Relaxed structures from a DFT study of a Si vacancy near the interface of pseudomorphic Si0.75Ge0.25 on Si(001)

They can include metastable forms and reference structures, such as a clean host or a free molecule. Learned potentials proposed many of the starting structures, and made any amorphous part.

A periodic cell (Ge30Si209, charge +1, net moment 1 μB), relaxed in r2SCAN:
239
Lattice="12.174 0 0 0 12.174 0 0 0 32.9198" pbc="T T T"
Si 7.904 0.596 0.684
Si 11.552 1.851 0.689
Si 3.028 3.029 0.708
Si 6.67 4.283 0.687
Ge 10.333 5.472 0.711
Si 1.818 6.681 0.707
Si 5.459 7.922 0.703
Ge 9.11 9.132 0.711
Ge 0.618 10.306 0.689
Si 4.258 11.562 0.712
Ge 0.004 0.024 2.086
Si 3.651 1.214 2.079
Ge 7.302 2.441 2.081
Si 10.961 3.631 2.103
Si 2.399 4.849 2.061
Si 6.098 6.107 2.054
Si 9.742 7.308 2.117
Si 1.222 8.479 2.106
Si 4.848 9.736 2.085
Si 8.464 10.977 2.085
Ge 4.243 5.496 3.439
Si 7.904 6.708 3.437
Si 1.856 0.609 3.466
Si 5.463 1.796 3.46
Si 9.157 3.028 3.476
Si 0.596 4.274 3.459
Si 11.573 7.894 3.475
Si 3.032 9.134 3.465
Si 6.663 10.351 3.459
Ge 10.299 11.567 3.495
Si 6.084 0.003 4.839
Si 3.607 7.319 4.842
Si 7.291 8.517 4.791
Si 10.968 9.71 4.829
Si 2.46 10.974 4.825
Si 9.717 1.243 4.894
Ge 1.206 2.434 4.869
Ge 4.866 3.626 4.875
Ge 8.528 4.877 4.853
Si 0 6.077 4.856
Si 7.884 0.641 6.224
Si 1.819 6.682 6.226
Ge 5.477 7.887 6.206
Ge 9.131 9.081 6.204
Ge 0.615 10.368 6.223
Si 4.258 11.615 6.202
Si 11.534 1.824 6.272
Si 3.028 3.049 6.283
Si 6.704 4.252 6.262
Si 10.379 5.464 6.252
Si 0.001 0.028 7.648
Si 3.655 1.226 7.622
Si 7.301 2.44 7.623
Si 10.956 3.65 7.64
Si 2.428 4.877 7.625
Si 6.08 6.054 7.623
Si 9.721 7.25 7.619
Si 1.207 8.501 7.583
Ge 4.883 9.79 7.602
Ge 8.537 10.979 7.615
Si 1.838 0.63 8.996
Si 5.475 1.856 8.985
Si 9.125 3.031 8.999
Si 0.613 4.264 9.003
Si 4.264 5.446 8.988
Si 7.903 6.651 8.974
Ge 11.555 7.916 9.001
Ge 3.007 9.146 8.998
Si 6.713 10.361 9.006
Si 10.376 11.576 9.026
Ge 6.122 0.035 10.388
Si 9.731 1.214 10.375
Si 1.254 2.454 10.366
Si 4.864 3.649 10.386
Si 8.486 4.846 10.354
Si 0.027 6.077 10.383
Ge 3.662 7.272 10.402
Ge 7.317 8.507 10.376
Si 10.956 9.763 10.411
Si 2.391 10.987 10.381
Ge 10.321 5.511 11.731
Si 7.957 0.637 11.805
Ge 11.589 1.796 11.752
Si 3.044 3.058 11.766
Si 6.69 4.256 11.754
Si 1.816 6.674 11.784
Si 5.501 7.876 11.79
Si 9.141 9.159 11.776
Si 0.614 10.347 11.765
Ge 4.237 11.577 11.777
Si 7.328 2.471 13.148
Si 9.703 7.339 13.14
Si 1.256 8.529 13.112
Si 3.619 1.245 13.152
Ge 10.953 3.667 13.179
Si 2.442 4.875 13.158
Si 6.091 6.063 13.15
Ge 4.905 9.703 13.201
Si 8.536 10.966 13.161
Si 0.015 12.134 13.17
Si 1.831 0.585 14.518
Ge 5.484 1.826 14.532
Si 0.635 4.264 14.527
Si 4.268 5.476 14.525
Si 7.905 6.699 14.517
Ge 11.573 7.955 14.487
Si 3.03 9.108 14.549
Si 10.353 11.557 14.523
Si 9.11 3.093 14.564
Si 6.767 10.339 14.582
Ge 9.719 1.223 15.918
Ge 1.226 2.433 15.921
Si 4.875 3.678 15.919
Si 8.514 4.932 15.947
Ge 0.002 6.104 15.941
Si 3.672 7.296 15.899
Si 10.96 9.758 15.927
Si 2.442 10.953 15.891
Si 6.095 12.139 15.926
Si 7.366 8.482 15.953
Si 7.897 0.545 17.302
Si 11.539 1.885 17.307
Si 3.076 3.058 17.298
Si 6.7 4.255 17.282
Si 10.305 5.611 17.331
Si 1.872 6.709 17.292
Si 5.497 7.9 17.27
Si 9.239 9.007 17.323
Si 0.612 10.394 17.257
Si 4.256 11.551 17.268
Si 12.155 0.033 18.645
Si 3.656 1.21 18.634
Si 7.301 2.407 18.641
Si 6.106 6.082 18.645
Si 1.184 8.541 18.605
Si 4.852 9.72 18.625
Si 10.911 3.743 18.666
Si 2.44 4.877 18.653
Si 8.537 10.859 18.651
Si 11.505 7.921 19.911
Si 1.818 0.617 19.993
Si 5.473 1.815 20.003
Si 9.109 3.045 20.008
Si 0.601 4.268 20
Si 4.269 5.475 20.009
Si 7.927 6.677 20.006
Si 3.019 9.126 19.998
Si 6.679 10.318 19.999
Si 10.331 11.568 19.997
Si 12.106 6.101 21.308
Si 10.904 9.715 21.321
Si 2.414 10.955 21.349
Si 9.72 1.216 21.36
Si 1.202 2.435 21.358
Si 4.86 3.644 21.363
Si 8.495 4.863 21.369
Si 3.631 7.3 21.352
Si 7.292 8.496 21.352
Si 6.077 12.158 21.353
Si 7.895 0.599 22.72
Si 11.548 1.82 22.715
Si 3.026 3.042 22.716
Si 6.673 4.25 22.733
Si 10.324 5.473 22.717
Si 1.786 6.709 22.691
Si 5.458 7.903 22.72
Si 9.104 9.119 22.72
Si 0.587 10.323 22.693
Si 4.245 11.557 22.714
Si 3.632 1.21 24.074
Si 7.284 2.422 24.086
Si 10.94 3.647 24.078
Si 2.398 4.872 24.06
Si 6.064 6.081 24.083
Si 9.719 7.297 24.081
Si 1.189 8.516 24.073
Si 4.849 9.733 24.077
Si 8.504 10.95 24.081
Si 12.144 12.157 24.063
Si 1.804 0.594 25.427
Si 5.455 1.816 25.441
Si 9.112 3.036 25.439
Si 0.589 4.256 25.438
Si 4.229 5.479 25.43
Si 7.893 6.689 25.442
Si 11.543 7.906 25.442
Si 3.023 9.125 25.436
Si 6.675 10.341 25.44
Si 10.329 11.557 25.441
Si 9.723 1.213 26.803
Si 1.198 2.425 26.793
Si 4.843 3.648 26.792
Si 8.501 4.861 26.802
Si 12.155 6.081 26.804
Si 3.629 7.3 26.797
Si 7.287 8.516 26.801
Si 10.94 9.734 26.804
Si 2.414 10.952 26.797
Si 6.065 12.166 26.802
Si 7.893 0.603 28.16
Si 11.551 1.823 28.164
Si 3.025 3.035 28.157
Si 6.67 4.254 28.158
Si 10.328 5.469 28.163
Si 1.809 6.692 28.163
Si 5.46 7.905 28.156
Si 9.113 9.127 28.164
Si 0.594 10.343 28.162
Si 4.241 11.558 28.163
Si 3.636 1.215 29.526
Si 7.281 2.428 29.523
Si 10.942 3.648 29.531
Si 2.42 4.865 29.52
Si 6.062 6.079 29.52
Si 9.719 7.296 29.52
Si 1.206 8.52 29.525
Si 4.856 9.729 29.517
Si 8.506 10.956 29.526
Si 12.164 12.171 29.523
Si 1.814 0.605 30.889
Si 5.46 1.822 30.895
Si 9.109 3.036 30.885
Si 0.601 4.26 30.887
Si 4.241 5.473 30.891
Si 7.888 6.692 30.878
Si 11.549 7.904 30.875
Si 3.039 9.12 30.886
Si 6.677 10.345 30.883
Si 10.338 11.569 30.881
Si 8.483 4.863 32.234
Si 0.007 6.094 32.242
Si 7.264 8.512 32.238
Si 10.941 9.732 32.218
Si 2.461 10.957 32.238
Si 9.73 1.216 32.254
Si 1.208 2.434 32.251
Si 4.845 3.65 32.259
Si 3.637 7.299 32.262
Si 6.074 12.167 32.254

A periodic cell (Ge30Si209, charge +1, net moment 1 μB), relaxed in r2SCAN:
239
Lattice="12.174 0 0 0 12.174 0 0 0 32.9198" pbc="T T T"
Si 7.91 0.596 0.691
Si 11.557 1.851 0.695
Si 3.034 3.029 0.715
Si 6.675 4.281 0.692
Ge 10.339 5.472 0.718
Si 1.826 6.682 0.713
Si 5.467 7.924 0.709
Ge 9.117 9.132 0.717
Ge 0.624 10.307 0.696
Si 4.265 11.562 0.718
Ge 0.009 0.024 2.093
Si 3.657 1.212 2.086
Ge 7.307 2.44 2.088
Si 10.965 3.63 2.11
Si 2.405 4.848 2.067
Si 6.103 6.104 2.059
Si 9.747 7.306 2.123
Si 1.228 8.478 2.113
Si 4.855 9.736 2.092
Si 8.47 10.975 2.092
Ge 4.248 5.492 3.445
Si 7.91 6.704 3.443
Si 1.862 0.605 3.473
Si 5.468 1.793 3.468
Si 9.161 3.024 3.483
Si 0.602 4.27 3.466
Si 11.579 7.89 3.481
Si 3.039 9.131 3.472
Si 6.67 10.348 3.467
Ge 10.305 11.563 3.502
Si 3.612 7.314 4.849
Si 7.295 8.511 4.798
Si 10.973 9.705 4.835
Si 2.466 10.969 4.831
Si 6.089 12.172 4.847
Si 9.721 1.239 4.9
Ge 1.211 2.43 4.876
Ge 4.871 3.622 4.884
Ge 8.533 4.873 4.861
Si 0.005 6.072 4.863
Si 7.89 0.633 6.231
Si 1.824 6.675 6.233
Ge 5.481 7.876 6.214
Ge 9.136 9.073 6.21
Ge 0.621 10.359 6.23
Si 4.263 11.607 6.209
Si 11.538 1.818 6.277
Si 3.033 3.042 6.291
Si 6.709 4.246 6.271
Si 10.384 5.458 6.259
Si 3.66 1.217 7.628
Si 7.308 2.432 7.63
Si 10.962 3.643 7.647
Si 2.433 4.87 7.633
Si 6.083 6.046 7.636
Si 9.726 7.242 7.627
Si 1.212 8.492 7.592
Ge 4.886 9.778 7.608
Ge 8.542 10.969 7.621
Si 0.004 0.019 7.65
Si 1.84 0.618 9
Si 5.482 1.845 8.991
Si 9.131 3.021 9.006
Si 0.618 4.255 9.011
Si 4.266 5.434 9.001
Si 7.909 6.642 8.985
Ge 11.56 7.906 9.01
Ge 3.011 9.134 9.008
Si 6.715 10.346 9.01
Si 10.381 11.565 9.03
Ge 6.125 0.018 10.387
Si 9.739 1.202 10.377
Si 1.259 2.441 10.37
Si 4.872 3.632 10.396
Si 8.492 4.835 10.364
Si 0.032 6.067 10.393
Ge 3.666 7.261 10.417
Ge 7.322 8.498 10.388
Si 10.96 9.753 10.418
Si 2.388 10.975 10.386
Ge 10.328 5.498 11.743
Si 7.961 0.616 11.798
Ge 11.597 1.784 11.756
Si 3.05 3.037 11.774
Si 6.696 4.246 11.764
Si 1.817 6.661 11.8
Si 5.507 7.864 11.803
Si 9.147 9.152 11.79
Si 0.615 10.331 11.778
Ge 4.234 11.566 11.775
Si 7.333 2.442 13.136
Si 9.708 7.326 13.149
Si 1.249 8.514 13.133
Si 3.618 1.221 13.167
Ge 10.965 3.648 13.183
Si 2.456 4.852 13.158
Si 6.105 6.053 13.166
Ge 4.897 9.701 13.198
Si 8.543 10.963 13.172
Si 0.018 12.121 13.176
Si 1.83 0.551 14.541
Ge 5.489 1.816 14.532
Si 9.106 3.06 14.547
Si 0.654 4.245 14.529
Si 4.274 5.465 14.533
Si 7.918 6.69 14.536
Ge 11.565 7.932 14.517
Si 10.368 11.548 14.541
Si 3.03 9.096 14.558
Si 6.752 10.345 14.572
Ge 9.737 1.221 15.934
Ge 1.239 2.407 15.929
Si 4.887 3.669 15.924
Si 8.524 4.876 15.915
Ge 0.03 6.061 15.936
Si 3.67 7.286 15.908
Si 7.337 8.502 15.928
Si 10.959 9.75 15.941
Si 2.436 10.914 15.93
Si 6.098 12.143 15.934
Si 7.895 0.587 17.315
Si 11.58 1.835 17.343
Si 3.09 3.037 17.297
Si 6.711 4.262 17.282
Si 10.341 5.449 17.301
Si 1.878 6.687 17.306
Si 5.492 7.909 17.27
Si 9.16 9.111 17.312
Si 0.601 10.327 17.312
Si 4.261 11.548 17.279
Si 3.674 1.209 18.649
Si 6.098 6.087 18.636
Si 4.876 9.729 18.639
Si 7.316 2.436 18.654
Si 10.982 3.679 18.708
Si 2.462 4.86 18.658
Si 9.771 7.257 18.693
Si 1.226 8.472 18.695
Si 8.524 10.931 18.664
Si 0.01 12.16 18.672
Si 1.837 0.629 20.008
Si 5.492 1.824 20.015
Si 9.145 3.033 20.023
Si 0.652 4.336 20.04
Si 4.284 5.474 20.006
Si 7.91 6.688 20.012
Si 3.051 9.143 20.009
Si 6.69 10.336 20.014
Si 10.354 11.533 20.013
Si 11.591 7.836 20.087
Si 3.61 7.289 21.346
Si 9.747 1.195 21.378
Si 1.221 2.473 21.369
Si 4.889 3.655 21.37
Si 8.559 4.878 21.37
Si 7.281 8.507 21.371
Si 10.955 9.689 21.396
Si 2.432 10.968 21.372
Si 6.091 12.169 21.372
Si 7.912 0.607 22.733
Si 11.57 1.842 22.721
Si 3.056 3.043 22.726
Si 6.717 4.267 22.734
Si 10.382 5.557 22.701
Si 1.752 6.678 22.657
Si 5.445 7.902 22.734
Si 9.1 9.131 22.743
Si 0.6 10.362 22.73
Si 4.258 11.569 22.728
Si 10.973 3.698 24.045
Si 2.385 4.872 24.044
Si 1.168 8.497 24.047
Si 12.166 0.015 24.091
Si 3.652 1.218 24.091
Si 7.31 2.438 24.087
Si 6.074 6.084 24.084
Si 9.722 7.312 24.095
Si 4.851 9.735 24.083
Si 8.508 10.962 24.098
Si 1.82 0.614 25.447
Si 5.477 1.829 25.446
Si 9.137 3.068 25.427
Si 0.598 4.266 25.448
Si 4.233 5.491 25.423
Si 3.022 9.11 25.423
Si 7.893 6.695 25.456
Si 11.546 7.918 25.456
Si 6.679 10.346 25.451
Si 10.34 11.573 25.451
Si 6.075 0.001 26.808
Si 9.739 1.235 26.8
Si 1.21 2.439 26.81
Si 4.846 3.656 26.79
Si 8.512 4.87 26.807
Si 12.162 6.09 26.811
Si 3.632 7.302 26.799
Si 7.292 8.525 26.812
Si 10.948 9.748 26.813
Si 2.414 10.947 26.792
Si 7.905 0.617 28.16
Si 11.559 1.833 28.172
Si 3.035 3.047 28.168
Si 6.675 4.263 28.159
Si 10.336 5.477 28.172
Si 1.815 6.697 28.171
Si 5.465 7.91 28.163
Si 9.121 9.135 28.171
Si 0.602 10.349 28.171
Si 4.245 11.557 28.16
Si 12.172 0.004 29.529
Si 3.64 1.216 29.526
Si 7.285 2.435 29.526
Si 10.948 3.655 29.54
Si 2.429 4.873 29.531
Si 6.069 6.084 29.526
Si 9.726 7.304 29.528
Si 1.214 8.525 29.532
Si 4.86 9.735 29.522
Si 8.515 10.966 29.527
Si 1.821 0.609 30.895
Si 5.464 1.822 30.896
Si 9.113 3.041 30.89
Si 0.609 4.264 30.895
Si 4.249 5.478 30.901
Si 7.895 6.696 30.884
Si 11.557 7.908 30.882
Si 3.046 9.124 30.893
Si 6.685 10.351 30.884
Si 10.345 11.573 30.887
Si 8.489 4.866 32.241
Si 7.27 8.516 32.242
Si 10.948 9.736 32.225
Si 2.466 10.96 32.244
Si 9.734 1.219 32.259
Si 1.214 2.437 32.259
Si 4.85 3.649 32.263
Si 0.013 6.096 32.25
Si 3.645 7.303 32.27
Si 6.08 12.169 32.259

A periodic cell (Ge30Si209, charge +2), relaxed in r2SCAN:
239
Lattice="12.174 0 0 0 12.174 0 0 0 32.9198" pbc="T T T"
Si 7.916 0.595 0.694
Si 11.564 1.849 0.698
Si 3.04 3.028 0.717
Si 6.681 4.28 0.696
Ge 10.345 5.471 0.721
Si 1.832 6.681 0.715
Si 5.473 7.923 0.712
Ge 9.124 9.131 0.72
Ge 0.633 10.306 0.697
Si 4.272 11.561 0.72
Ge 0.014 0.022 2.093
Si 3.66 1.212 2.087
Ge 7.311 2.439 2.09
Si 10.969 3.629 2.112
Si 2.409 4.847 2.068
Si 6.106 6.104 2.061
Si 9.752 7.305 2.126
Si 1.232 8.477 2.114
Si 4.859 9.735 2.094
Si 8.474 10.974 2.094
Ge 4.251 5.493 3.446
Si 7.913 6.704 3.444
Si 1.865 0.606 3.474
Si 5.471 1.793 3.469
Si 9.164 3.025 3.484
Si 0.605 4.27 3.466
Si 11.583 7.89 3.482
Si 3.042 9.131 3.472
Si 6.673 10.348 3.468
Ge 10.309 11.563 3.502
Si 3.613 7.314 4.849
Si 7.296 8.511 4.799
Si 10.974 9.705 4.835
Si 2.466 10.969 4.832
Si 6.089 12.172 4.847
Si 9.722 1.239 4.899
Ge 1.211 2.43 4.875
Ge 4.871 3.623 4.883
Ge 8.533 4.873 4.861
Si 0.005 6.073 4.863
Si 7.89 0.635 6.23
Si 1.824 6.677 6.232
Ge 5.481 7.877 6.212
Ge 9.137 9.075 6.209
Ge 0.62 10.362 6.229
Si 4.262 11.609 6.208
Si 11.537 1.82 6.277
Si 3.032 3.044 6.289
Si 6.709 4.248 6.27
Si 10.383 5.459 6.258
Si 0 0.021 7.649
Si 3.657 1.219 7.626
Si 7.305 2.434 7.628
Si 10.958 3.645 7.645
Si 2.429 4.871 7.631
Si 6.081 6.048 7.634
Si 9.723 7.244 7.625
Si 1.209 8.494 7.59
Ge 4.883 9.78 7.606
Ge 8.539 10.97 7.62
Si 1.836 0.622 8.997
Si 5.478 1.848 8.987
Si 9.127 3.024 9.004
Si 0.614 4.259 9.008
Si 4.262 5.437 8.997
Si 7.906 6.645 8.983
Ge 11.556 7.91 9.008
Ge 3.008 9.138 9.005
Si 6.712 10.348 9.006
Si 10.375 11.569 9.029
Ge 6.118 0.02 10.383
Si 9.729 1.205 10.377
Si 1.252 2.444 10.366
Si 4.865 3.635 10.391
Si 8.486 4.837 10.361
Si 0.026 6.07 10.39
Ge 3.659 7.264 10.412
Ge 7.316 8.501 10.385
Si 10.953 9.757 10.416
Si 2.381 10.979 10.383
Ge 10.32 5.503 11.737
Si 7.948 0.621 11.797
Ge 11.589 1.79 11.75
Si 3.043 3.042 11.768
Si 6.688 4.249 11.759
Si 1.811 6.666 11.796
Si 5.499 7.867 11.798
Si 9.14 9.158 11.787
Si 0.609 10.336 11.775
Ge 4.227 11.571 11.771
Si 7.314 2.446 13.137
Si 9.698 7.33 13.144
Si 1.242 8.519 13.128
Si 3.609 1.228 13.162
Ge 10.953 3.652 13.177
Si 2.447 4.856 13.153
Si 6.094 6.056 13.16
Ge 4.887 9.704 13.191
Si 8.53 10.968 13.168
Si 0.009 12.129 13.172
Si 1.822 0.56 14.533
Ge 5.468 1.824 14.54
Si 9.093 3.065 14.539
Si 0.643 4.252 14.52
Si 4.263 5.47 14.528
Si 7.905 6.696 14.527
Ge 11.556 7.938 14.508
Si 10.359 11.554 14.534
Si 3.022 9.101 14.555
Si 6.737 10.35 14.565
Ge 9.719 1.224 15.927
Ge 1.226 2.418 15.924
Si 4.86 3.683 15.937
Si 8.503 4.879 15.903
Ge 0.018 6.066 15.927
Si 3.664 7.29 15.903
Si 7.321 8.506 15.919
Si 10.949 9.756 15.933
Si 2.432 10.926 15.921
Si 6.084 12.146 15.93
Si 7.882 0.585 17.309
Si 11.57 1.829 17.328
Si 3.055 3.051 17.316
Si 6.696 4.266 17.281
Si 10.322 5.455 17.281
Si 1.865 6.696 17.296
Si 5.482 7.913 17.269
Si 9.145 9.12 17.295
Si 0.595 10.344 17.294
Si 4.251 11.554 17.279
Si 7.292 2.43 18.643
Si 6.085 6.09 18.636
Si 4.869 9.734 18.639
Si 3.659 1.217 18.652
Si 10.936 3.673 18.683
Si 2.422 4.895 18.691
Si 9.752 7.263 18.669
Si 1.233 8.496 18.67
Si 8.515 10.931 18.66
Si 0 12.166 18.67
Si 1.824 0.635 20.005
Si 5.481 1.822 20.015
Si 9.121 3.009 20.01
Si 0.579 4.302 20.034
Si 4.272 5.482 20.016
Si 7.904 6.691 20.007
Si 11.581 7.874 20.019
Si 3.046 9.152 20.01
Si 6.686 10.336 20.013
Si 10.349 11.528 20.006
Si 8.556 4.865 21.345
Si 9.744 1.186 21.377
Si 1.211 2.479 21.387
Si 4.89 3.657 21.368
Si 3.61 7.302 21.354
Si 7.282 8.507 21.369
Si 10.963 9.687 21.391
Si 2.431 10.979 21.375
Si 6.088 12.168 21.37
Si 7.914 0.595 22.732
Si 11.569 1.812 22.728
Si 3.062 3.047 22.732
Si 6.721 4.259 22.74
Si 10.366 5.47 22.719
Si 1.794 6.697 22.719
Si 5.452 7.906 22.739
Si 9.11 9.123 22.732
Si 0.608 10.353 22.731
Si 4.262 11.569 22.732
Si 3.657 1.218 24.093
Si 7.318 2.428 24.087
Si 10.995 3.655 24.071
Si 2.406 4.869 24.066
Si 6.087 6.083 24.082
Si 9.773 7.306 24.066
Si 1.188 8.513 24.075
Si 4.861 9.738 24.088
Si 8.52 10.952 24.098
Si 0.001 12.171 24.099
Si 5.483 1.824 25.449
Si 9.134 3.054 25.441
Si 4.255 5.487 25.439
Si 7.923 6.678 25.438
Si 3.044 9.117 25.442
Si 1.83 0.609 25.452
Si 0.616 4.26 25.465
Si 11.564 7.914 25.467
Si 6.693 10.341 25.452
Si 10.348 11.563 25.455
Si 9.752 1.224 26.808
Si 1.223 2.43 26.82
Si 4.863 3.65 26.799
Si 8.528 4.866 26.811
Si 0 6.085 26.821
Si 3.647 7.3 26.807
Si 7.317 8.516 26.8
Si 10.955 9.743 26.822
Si 2.428 10.95 26.804
Si 6.087 12.171 26.81
Si 7.914 0.614 28.165
Si 11.57 1.829 28.18
Si 3.049 3.043 28.175
Si 6.688 4.26 28.167
Si 10.348 5.474 28.181
Si 1.828 6.694 28.178
Si 5.487 7.902 28.16
Si 9.132 9.129 28.177
Si 0.613 10.346 28.175
Si 4.26 11.556 28.166
Si 0.007 -0.001 29.534
Si 3.653 1.213 29.533
Si 7.298 2.431 29.531
Si 10.957 3.651 29.546
Si 2.439 4.869 29.536
Si 6.081 6.081 29.531
Si 9.734 7.3 29.535
Si 1.224 8.522 29.537
Si 4.877 9.73 29.521
Si 8.524 10.962 29.531
Si 1.831 0.606 30.899
Si 5.475 1.821 30.901
Si 9.123 3.038 30.897
Si 0.618 4.261 30.899
Si 4.258 5.476 30.904
Si 7.905 6.693 30.89
Si 11.567 7.905 30.886
Si 3.06 9.12 30.892
Si 6.696 10.349 30.889
Si 10.354 11.57 30.891
Si 8.495 4.863 32.246
Si 7.278 8.514 32.247
Si 10.955 9.733 32.228
Si 2.476 10.956 32.245
Si 9.741 1.215 32.263
Si 1.222 2.434 32.261
Si 4.858 3.648 32.267
Si 0.02 6.094 32.253
Si 3.653 7.301 32.273
Si 6.088 12.168 32.263

A periodic cell (Ge30Si209, charge +2), relaxed in r2SCAN:
239
Lattice="12.174 0 0 0 12.174 0 0 0 32.9198" pbc="T T T"
Si 7.923 0.601 0.686
Si 11.572 1.856 0.69
Si 3.046 3.035 0.708
Si 6.688 4.289 0.689
Ge 10.351 5.477 0.712
Si 1.837 6.687 0.706
Si 5.478 7.928 0.704
Ge 9.129 9.136 0.71
Ge 0.637 10.312 0.688
Si 4.277 11.568 0.713
Ge 0.02 0.028 2.085
Si 3.666 1.219 2.079
Ge 7.318 2.446 2.081
Si 10.977 3.635 2.103
Si 2.415 4.854 2.059
Si 6.114 6.112 2.054
Si 9.758 7.312 2.117
Si 1.238 8.483 2.106
Si 4.865 9.741 2.086
Si 8.481 10.98 2.086
Ge 4.257 5.5 3.437
Si 7.92 6.713 3.438
Si 1.871 0.613 3.465
Si 5.478 1.801 3.459
Si 9.171 3.032 3.474
Si 0.612 4.278 3.458
Si 11.589 7.897 3.474
Si 3.048 9.138 3.465
Si 6.679 10.355 3.461
Ge 10.315 11.571 3.494
Si 6.096 0.007 4.839
Si 3.62 7.321 4.84
Si 7.304 8.52 4.793
Si 10.981 9.714 4.828
Si 2.473 10.977 4.824
Si 9.729 1.247 4.891
Ge 1.218 2.438 4.867
Ge 4.877 3.63 4.874
Ge 8.54 4.881 4.852
Si 0.012 6.08 4.855
Si 7.896 0.644 6.222
Si 10.39 5.468 6.25
Si 1.831 6.686 6.224
Ge 5.488 7.885 6.205
Ge 9.145 9.086 6.204
Ge 0.627 10.371 6.222
Si 4.269 11.619 6.2
Si 11.542 1.83 6.268
Si 3.04 3.052 6.281
Si 6.715 4.256 6.26
Si 0.007 0.033 7.641
Si 3.665 1.229 7.621
Si 7.311 2.443 7.621
Si 10.964 3.654 7.639
Si 2.436 4.879 7.622
Si 6.087 6.053 7.626
Si 9.73 7.252 7.616
Si 1.217 8.503 7.581
Ge 4.891 9.789 7.596
Ge 8.548 10.983 7.615
Si 1.842 0.634 8.989
Si 5.486 1.858 8.983
Si 9.131 3.036 8.999
Si 0.62 4.27 8.999
Si 4.267 5.444 8.989
Si 7.913 6.652 8.974
Ge 11.562 7.92 8.998
Ge 3.016 9.148 8.995
Si 6.719 10.358 8.998
Si 10.386 11.584 9.026
Ge 6.131 0.028 10.377
Si 9.74 1.222 10.376
Si 1.261 2.458 10.363
Si 4.872 3.646 10.389
Si 8.487 4.848 10.358
Si 0.033 6.08 10.38
Ge 3.667 7.273 10.402
Ge 7.321 8.506 10.372
Si 10.96 9.766 10.406
Si 2.388 10.99 10.37
Ge 10.327 5.512 11.728
Si 7.964 0.631 11.793
Ge 11.603 1.813 11.754
Si 3.048 3.054 11.768
Si 6.687 4.262 11.76
Si 1.816 6.68 11.784
Si 5.506 7.876 11.787
Si 9.144 9.163 11.772
Si 0.616 10.347 11.76
Ge 4.231 11.584 11.757
Si 7.328 2.458 13.127
Si 9.697 7.336 13.13
Si 1.246 8.53 13.117
Si 3.62 1.236 13.158
Ge 10.964 3.679 13.191
Si 2.454 4.879 13.153
Si 6.091 6.075 13.167
Ge 4.893 9.718 13.17
Si 8.542 10.964 13.159
Si 0.02 12.135 13.163
Si 1.822 0.578 14.526
Ge 5.483 1.838 14.524
Si 9.101 3.074 14.536
Si 0.667 4.277 14.536
Si 4.253 5.489 14.541
Si 7.912 6.704 14.523
Ge 11.558 7.944 14.491
Si 3.03 9.112 14.536
Si 6.736 10.362 14.546
Si 10.374 11.559 14.523
Ge 9.724 1.214 15.909
Ge 1.237 2.426 15.926
Si 4.878 3.695 15.92
Si 8.516 4.888 15.901
Si 3.642 7.33 15.934
Si 7.318 8.526 15.891
Si 10.96 9.74 15.937
Si 2.448 10.924 15.916
Si 6.092 12.16 15.914
Ge 0.024 6.114 15.96
Si 7.882 0.597 17.298
Si 11.566 1.81 17.297
Si 3.078 3.085 17.289
Si 6.706 4.279 17.275
Si 10.334 5.447 17.285
Si 5.494 7.926 17.259
Si 9.127 9.13 17.272
Si 0.613 10.36 17.264
Si 4.258 11.579 17.266
Si 1.846 6.774 17.355
Si 3.659 1.237 18.64
Si 7.303 2.444 18.636
Si 6.113 6.109 18.63
Si 9.786 7.309 18.614
Si 4.825 9.732 18.613
Si 8.497 10.941 18.64
Si 10.961 3.636 18.659
Si 2.447 4.918 18.672
Si 0.007 12.139 18.667
Si 1.835 0.617 19.999
Si 5.485 1.831 20.003
Si 9.129 3.036 20.005
Si 0.622 4.254 20.003
Si 4.297 5.484 20.011
Si 7.944 6.706 20.005
Si 11.592 7.907 19.997
Si 2.998 9.108 19.964
Si 6.665 10.338 20.005
Si 10.326 11.56 20.001
Si 0.044 6.093 21.347
Si 3.633 7.305 21.338
Si 10.993 9.745 21.338
Si 2.411 10.937 21.328
Si 9.737 1.215 21.366
Si 1.226 2.434 21.369
Si 4.884 3.651 21.367
Si 8.536 4.872 21.356
Si 7.308 8.523 21.353
Si 6.084 12.172 21.356
Si 7.915 0.603 22.722
Si 11.569 1.826 22.72
Si 3.052 3.046 22.722
Si 6.707 4.263 22.724
Si 10.354 5.494 22.71
Si 1.841 6.697 22.737
Si 5.478 7.925 22.712
Si 9.142 9.119 22.709
Si 0.615 10.352 22.731
Si 4.262 11.548 22.704
Si 0.004 0.007 24.087
Si 3.648 1.208 24.069
Si 7.313 2.433 24.081
Si 10.973 3.66 24.074
Si 2.445 4.866 24.09
Si 6.086 6.088 24.073
Si 9.752 7.308 24.08
Si 1.224 8.525 24.088
Si 4.871 9.739 24.078
Si 8.538 10.956 24.074
Si 1.832 0.611 25.445
Si 5.482 1.817 25.431
Si 9.14 3.05 25.435
Si 0.616 4.265 25.446
Si 4.269 5.479 25.445
Si 7.915 6.7 25.436
Si 11.573 7.917 25.45
Si 3.05 9.133 25.447
Si 6.708 10.343 25.436
Si 10.356 11.567 25.446
Si 9.749 1.224 26.803
Si 1.225 2.439 26.805
Si 4.875 3.646 26.796
Si 8.524 4.869 26.798
Si 0.005 6.089 26.809
Si 3.659 7.306 26.803
Si 7.313 8.522 26.801
Si 10.963 9.743 26.809
Si 2.443 10.961 26.806
Si 6.095 12.173 26.797
Si 7.919 0.613 28.16
Si 11.575 1.831 28.168
Si 3.053 3.046 28.165
Si 6.698 4.255 28.16
Si 10.349 5.478 28.164
Si 1.834 6.7 28.166
Si 5.486 7.911 28.16
Si 9.137 9.134 28.167
Si 0.619 10.351 28.166
Si 4.27 11.567 28.165
Si 0.013 0.004 29.526
Si 3.662 1.222 29.528
Si 7.306 2.433 29.528
Si 10.962 3.655 29.532
Si 2.444 4.874 29.525
Si 6.085 6.083 29.521
Si 9.739 7.303 29.523
Si 1.229 8.527 29.527
Si 4.881 9.738 29.52
Si 8.529 10.963 29.526
Si 1.838 0.612 30.89
Si 5.483 1.829 30.898
Si 9.132 3.041 30.889
Si 0.622 4.267 30.887
Si 4.264 5.481 30.894
Si 7.909 6.696 30.879
Si 11.571 7.91 30.875
Si 3.062 9.128 30.886
Si 6.7 10.353 30.884
Si 10.36 11.575 30.882
Si 8.503 4.868 32.236
Si 0.026 6.099 32.243
Si 7.283 8.517 32.239
Si 10.96 9.738 32.219
Si 2.48 10.963 32.238
Si 6.094 0 32.257
Si 9.75 1.22 32.257
Si 1.228 2.44 32.251
Si 4.865 3.656 32.261
Si 3.658 7.307 32.263
